Relaxed surfaces of Ba2YInSe5 (Cmc21)

Miller indices refer to the conventional cell with roughly a = 4.3 Å, b = 18.7 Å, c = 13.3 Å. A slab's termination, or an adsorbate's site, needn't be the most stable one. Unless it was free, the lattice is the bulk crystal's, which may come from another functional.

A (100) slab (20 Ba, 10 In, 50 Se and 10 Y atoms), relaxed in r2SCAN+rVV10:
90
Lattice="13.3218 0 0 0 18.8111 0 0 0 26.4749" pbc="T T F"
Se 11.972 9.632 7.641
Se 10.036 5.66 7.692
Se 2.63 6.257 7.661
Se 1.595 1.068 7.785
Se 0.507 13.557 7.992
Ba 0.08 16.576 8.007
Ba 11.576 2.788 8.073
In 10.185 8.109 8.222
Y 2.323 3.731 8.437
Ba 0.433 7.538 9.661
Se 12.069 0.159 9.85
Se 2.02 10.595 9.768
In 3.006 0.234 9.871
Ba 11.833 11.945 9.918
Se 5.474 18.765 9.937
Se 9.171 2.706 10.04
Ba 4.748 6.8 9.977
Se 8.29 8.386 9.981
Se 0.189 4.17 10.125
Ba 6.599 11.729 10.113
Se 7.085 14.735 10.083
Se 2.361 16.338 10.086
Y 2.097 13.475 10.16
Se 11.029 15.334 10.185
Se 4.18 3.6 10.316
Y 8.965 5.389 10.306
In 10.041 17.648 10.465
Ba 6.594 2.108 12.047
Se 5.442 9.328 12.04
In 3.152 10.468 12.023
Se 9.152 11.906 12.031
Ba 5.067 16.337 12.003
Se 1.665 1.003 12.121
Se 6.903 5.437 12.127
Se 12.186 9.482 12.058
Se 4.195 12.98 12.143
Y 8.88 14.686 12.087
Y 2.162 4.014 12.234
Se 10.816 5.974 12.217
Se 2.396 6.786 12.164
In 9.819 8.608 12.226
Se 0.332 13.461 12.239
Ba 11.575 2.448 12.252
Ba 0.032 16.722 12.28
Se 8.299 17.815 12.284
In 3.158 0.798 14.249
Y 8.823 5.392 14.241
Ba 4.914 6.958 14.223
Se 1.638 10.402 14.191
Ba 6.692 11.495 14.195
Se 6.993 14.756 14.236
Se 9.057 2.619 14.311
Se 4.155 3.432 14.258
Se 0.243 3.969 14.348
Se 10.855 15.237 14.331
Se 12.103 0.078 14.435
Ba 13.255 7.297 14.427
Se 8.326 8.403 14.353
Y 2.219 13.531 14.388
Se 2.491 16.31 14.444
Se 5.525 18.735 14.417
Ba 11.728 11.88 14.472
In 9.813 17.748 14.452
In 3.38 10.569 16.01
Y 2.305 4.016 16.169
Se 10.841 5.805 16.159
Se 4.368 12.883 16.29
Y 8.758 14.742 16.315
Se 6.85 5.235 16.35
Se 2.51 6.699 16.435
Se 9.022 11.878 16.389
Se 0.424 13.482 16.392
Ba 13.26 16.488 16.362
Se 1.629 1.019 16.494
Ba 11.409 2.605 16.498
Se 12.135 9.451 16.538
Se 5.408 9.247 16.625
In 9.667 9.171 16.604
Ba 5.172 16.271 16.557
Se 8.68 17.622 16.707
Ba 7.094 1.868 16.814
Y 8.984 5.675 18.038
In 3.524 1.297 18.253
Ba 4.915 6.617 18.401
Ba 6.741 11.641 18.468
Se 7.168 14.66 18.483
Se 8.256 8.337 18.69
Se 9.291 3.149 18.814
Se 3.375 3.746 18.783
Se 5.312 18.584 18.834

A (100) slab (20 Ba, 10 In, 50 Se and 10 Y atoms), relaxed in r2SCAN+rVV10 with the first 18 atoms held:
90
Lattice="13.3218 0 0 0 18.8111 0 0 0 24.3399" pbc="T T F"
Se 1.749 0.94 12.17
Ba 6.659 2.204 12.17
Ba 11.56 2.493 12.17
Y 2.182 3.964 12.17
Se 6.976 5.474 12.17
Se 10.824 5.886 12.17
Se 2.413 6.712 12.17
In 9.921 8.432 12.17
Se 5.544 9.308 12.17
Se 12.205 9.503 12.17
In 3.261 10.379 12.17
Se 9.074 12.099 12.17
Se 4.163 12.925 12.17
Se 0.315 13.337 12.17
Y 8.843 14.847 12.17
Ba 4.899 16.318 12.17
Ba 13.32 16.607 12.17
Se 8.41 17.871 12.17
Se 2.009 1.018 7.579
Se 8.67 17.793 7.579
Se 2.425 6.315 7.701
Se 5.547 9.253 7.7
Se 12.208 9.558 7.7
Se 9.086 12.496 7.701
Ba 6.679 2.166 7.988
Ba 11.603 2.66 8.012
Se 6.941 5.149 8.025
Se 0.28 13.662 8.025
Ba 4.942 16.151 8.012
Ba 0.018 16.645 7.988
Se 10.9 5.709 8.077
Se 4.239 13.102 8.077
In 10.275 8.192 8.21
In 3.614 10.619 8.21
Y 2.338 3.801 8.298
Y 8.999 15.01 8.298
Ba 4.905 6.886 9.827
Ba 0.159 7.233 9.821
Ba 6.82 11.578 9.821
Ba 11.566 11.925 9.827
Se 12.184 0.151 9.936
In 3.114 0.722 9.944
In 9.775 18.089 9.944
Se 5.523 18.66 9.936
Se 9.114 2.475 9.969
Y 8.782 5.386 10.012
Se 8.41 8.399 9.991
Se 1.749 10.412 9.991
Y 2.121 13.425 10.012
Se 2.453 16.336 9.969
Se 0.294 3.88 10.089
Se 6.955 14.931 10.089
Se 4.221 3.334 10.179
Se 10.882 15.478 10.179
Se 4.221 3.334 14.161
Se 10.882 15.478 14.161
Se 0.294 3.88 14.251
Y 8.782 5.386 14.328
Se 8.41 8.399 14.349
Se 1.749 10.412 14.349
Y 2.121 13.425 14.328
Se 6.955 14.931 14.251
Se 12.184 0.151 14.403
In 3.114 0.722 14.396
Se 9.114 2.475 14.371
Se 2.453 16.336 14.371
In 9.775 18.089 14.396
Se 5.523 18.66 14.403
Ba 4.905 6.886 14.513
Ba 0.159 7.233 14.519
Ba 6.82 11.578 14.519
Ba 11.566 11.925 14.513
Y 2.338 3.801 16.042
Y 8.999 15.01 16.042
In 10.275 8.192 16.13
In 3.614 10.619 16.13
Ba 11.603 2.66 16.328
Se 6.941 5.149 16.315
Se 10.9 5.709 16.262
Se 4.239 13.102 16.262
Se 0.28 13.662 16.315
Ba 4.942 16.151 16.328
Ba 6.679 2.166 16.352
Ba 0.018 16.645 16.352
Se 2.425 6.315 16.639
Se 5.547 9.253 16.64
Se 12.208 9.558 16.64
Se 9.086 12.496 16.639
Se 2.009 1.018 16.76
Se 8.67 17.793 16.76

A (100) slab (32 Ba, 16 In, 80 Se and 16 Y atoms), relaxed in r2SCAN+rVV10 with the first 54 atoms held:
144
Lattice="13.3218 0 0 0 18.8111 0 0 0 32.8799" pbc="T T F"
Se 12.205 0.098 14.305
In 3.261 0.974 14.305
Se 9.074 2.694 14.305
Se 4.163 3.52 14.305
Se 0.315 3.932 14.305
Y 8.843 5.442 14.305
Ba 4.899 6.913 14.305
Ba 13.32 7.201 14.305
Se 8.41 8.466 14.305
Se 1.749 10.345 14.305
Ba 6.659 11.61 14.305
Ba 11.56 11.898 14.305
Y 2.182 13.369 14.305
Se 6.976 14.879 14.305
Se 10.824 15.292 14.305
Se 2.413 16.117 14.305
In 9.921 17.837 14.305
Se 5.544 18.714 14.305
Se 1.749 0.94 16.44
Ba 6.659 2.204 16.44
Ba 11.56 2.493 16.44
Y 2.182 3.964 16.44
Se 6.976 5.474 16.44
Se 10.824 5.886 16.44
Se 2.413 6.712 16.44
In 9.921 8.432 16.44
Se 5.544 9.308 16.44
Se 12.205 9.503 16.44
In 3.261 10.379 16.44
Se 9.074 12.099 16.44
Se 4.163 12.925 16.44
Se 0.315 13.337 16.44
Y 8.843 14.847 16.44
Ba 4.899 16.318 16.44
Ba 13.32 16.607 16.44
Se 8.41 17.871 16.44
Se 12.205 0.098 18.575
In 3.261 0.974 18.575
Se 9.074 2.694 18.575
Se 4.163 3.52 18.575
Se 0.315 3.932 18.575
Y 8.843 5.442 18.575
Ba 4.899 6.913 18.575
Ba 13.32 7.201 18.575
Se 8.41 8.466 18.575
Se 1.749 10.345 18.575
Ba 6.659 11.61 18.575
Ba 11.56 11.898 18.575
Y 2.182 13.369 18.575
Se 6.976 14.879 18.575
Se 10.824 15.292 18.575
Se 2.413 16.117 18.575
In 9.921 17.837 18.575
Se 5.544 18.714 18.575
Se 2.728 6.275 7.649
Se 12.016 9.654 7.631
Se 10.062 5.651 7.698
Se 1.618 1.088 7.793
Se 0.496 13.473 8.021
Ba 0.063 16.51 7.999
Ba 11.664 2.796 8.059
In 10.247 8.097 8.189
Y 2.391 3.752 8.431
Ba 0.543 7.584 9.602
Se 12.129 0.154 9.826
Se 2.309 10.526 9.785
In 3.021 0.223 9.876
Ba 11.71 11.973 9.875
Se 5.488 18.739 9.902
Se 9.22 2.713 10.006
Ba 4.807 6.854 10.01
Se 8.349 8.391 9.959
Se 2.362 16.28 10.029
Se 0.251 4.219 10.103
Se 7.006 14.699 10.102
Ba 6.509 11.694 10.16
Y 2.107 13.401 10.164
Se 10.963 15.332 10.152
Se 4.247 3.648 10.31
Y 9.009 5.387 10.324
In 10.076 17.687 10.432
Ba 6.624 2.128 11.978
Se 12.234 9.512 12.02
Se 9.096 11.944 12.048
Ba 4.998 16.328 12.003
Se 1.749 1.004 12.136
In 3.24 10.366 12.146
Y 8.795 14.731 12.112
Ba 11.617 2.495 12.22
Y 2.227 4.004 12.242
Se 6.964 5.473 12.158
Se 2.435 6.806 12.16
In 9.894 8.576 12.159
Se 5.567 9.305 12.16
Se 4.175 12.956 12.229
Se 0.279 13.362 12.201
Ba 0.045 16.665 12.245
Se 8.307 17.852 12.229
Se 10.856 5.969 12.258
Ba 6.706 2.146 20.635
Se 4.195 12.842 20.621
Y 8.888 14.807 20.638
Se 1.646 0.959 20.65
Se 6.94 5.449 20.679
Se 10.836 5.855 20.651
In 9.9 8.445 20.734
Se 12.228 9.506 20.72
In 3.233 10.236 20.721
Se 9.096 12.005 20.72
Se 0.303 13.338 20.722
Ba 4.956 16.316 20.66
Se 8.41 17.807 20.744
Y 2.134 4.08 20.768
Se 2.435 6.867 20.832
Ba 11.659 2.483 20.877
Se 5.573 9.299 20.86
Ba 13.285 16.683 20.902
In 3.416 1.125 22.448
Y 2.348 13.424 22.555
Se 10.907 15.163 22.57
Se 4.302 3.479 22.728
Y 8.768 5.41 22.716
Ba 13.169 7.117 22.72
Se 0.345 4.112 22.778
Se 6.912 14.592 22.777
Se 9.023 2.531 22.85
Se 1.688 10.42 22.921
Ba 11.468 11.957 22.87
Se 2.559 16.098 22.874
Se 12.149 0.072 22.977
Ba 5.049 6.838 23.005
In 9.682 18.588 23.004
Se 8.97 8.285 23.095
Se 5.468 18.657 23.054
Ba 7.204 11.227 23.278
Y 9.052 15.059 24.448
In 3.586 10.714 24.691
Ba 5.003 16.015 24.821
Ba 6.724 2.301 24.881
Se 7.157 5.338 24.859
Se 8.279 17.723 25.087
Se 5.355 9.157 25.249
Se 9.389 12.536 25.231
Se 3.401 13.16 25.182
